Relaxed point defects in Mn2ThU7N16 (Amm2)

Each is one defect in a periodic cell, named by the atoms that it adds and removes. Nearby atoms may have rearranged, and its site needn't be the most stable one. Unless it was free, the lattice is the bulk crystal's, which may come from another functional.

One N vacancy (Mn8N63Th4U28, net moment 10.3 μB), relaxed in r2SCAN:
103
Lattice="-10.7067 0 0 5.3533 -10.7042 0 -21.4134 -13.3803 11.2197" pbc="T T T"
Mn -5.344 -10.703 0.042
Mn 0.003 -10.702 0.006
N 4.012 -9.392 0.038
Mn -2.668 -8.029 0.007
N -6.709 -6.663 0.031
N -3.998 -6.671 0.012
Mn -5.359 -5.357 0.028
N -1.359 -4.048 0.02
Mn -2.678 -2.679 0.003
N -3.977 -9.406 0.052
Th -10.68 -8.02 1.718
Th -10.701 -2.696 1.745
Th -5.332 -8.043 1.812
Th -5.359 -2.669 1.762
U -8.062 -10.706 1.912
U -8.007 -5.345 1.939
U -2.663 -5.326 1.904
U -2.684 -10.696 1.972
N -6.782 -12.028 3.04
N -12.042 -6.613 3.043
N -12.109 -11.987 3.147
N -9.351 -11.978 3.125
N -3.997 -12.013 3.091
N -12.087 -9.371 3.066
N -9.332 -9.4 3.108
N -6.769 -9.439 3.097
N -9.279 -6.653 3.068
N -14.618 -6.619 3.094
N -9.301 -4.067 3.11
N -6.732 -4.059 3.085
N -14.668 -4.035 3.098
N -12.086 -4.049 3.132
N -6.704 -6.658 3.157
N -3.978 -9.398 3.383
U -16.152 -10.792 4.346
U -13.277 -7.939 4.343
U -13.37 -13.367 4.419
U -8.041 -13.402 4.407
U -10.698 -10.705 4.414
U -8.031 -8.021 4.407
U -16.059 -5.361 4.416
U -10.689 -5.329 4.403
N -14.719 -17.353 5.703
N -6.671 -17.366 5.666
N -9.372 -14.843 5.727
N -12.043 -14.72 5.696
N -14.723 -14.596 5.731
N -17.41 -12.064 5.657
N -14.725 -11.787 5.735
N -20.046 -9.365 5.73
N -17.193 -9.371 5.726
N -12.19 -9.359 5.73
N -14.715 -6.961 5.726
N -12.063 -17.379 5.794
N -17.402 -14.711 5.77
N -12.026 -12.067 5.787
N -9.366 -12.083 5.754
U -16.056 -18.732 7.016
U -18.725 -16.066 7.014
U -13.391 -16.034 7.018
U -21.392 -13.4 7.029
U -16.061 -13.371 7.013
U -18.731 -10.711 7.017
U -10.797 -18.651 7.081
U -13.283 -10.788 7.086
N -20.074 -20.08 8.095
N -17.426 -17.409 8.325
N -22.744 -14.712 8.348
N -17.366 -12.029 8.309
N -17.381 -20.106 8.398
N -14.721 -20.08 8.374
N -12.075 -20.034 8.368
N -22.79 -17.356 8.42
N -20.111 -17.363 8.373
N -14.741 -17.407 8.357
N -20.054 -14.702 8.368
N -17.392 -14.722 8.39
N -14.717 -14.739 8.368
N -25.365 -12.07 8.375
N -22.7 -12.062 8.422
N -20.031 -12.033 8.402
U -21.399 -21.406 9.482
U -16.061 -16.057 9.521
U -21.411 -16.036 9.538
U -16.024 -21.414 9.558
U -24.111 -18.73 9.617
U -18.733 -18.734 9.573
U -24.076 -13.396 9.623
U -18.724 -13.385 9.62
N -20.069 -20.071 11.028
N -22.745 -22.754 11.143
N -20.037 -22.784 11.196
Mn -18.715 -21.413 11.197
N -22.771 -20.043 11.177
Mn -21.407 -18.735 11.194
N -28.113 -17.414 11.172
N -25.413 -17.42 11.204
N -20.045 -17.435 11.193
Mn -29.44 -16.061 11.211
N -30.769 -14.707 11.185
N -28.135 -14.678 11.218
N -25.412 -14.698 11.214
N -22.766 -14.697 11.18
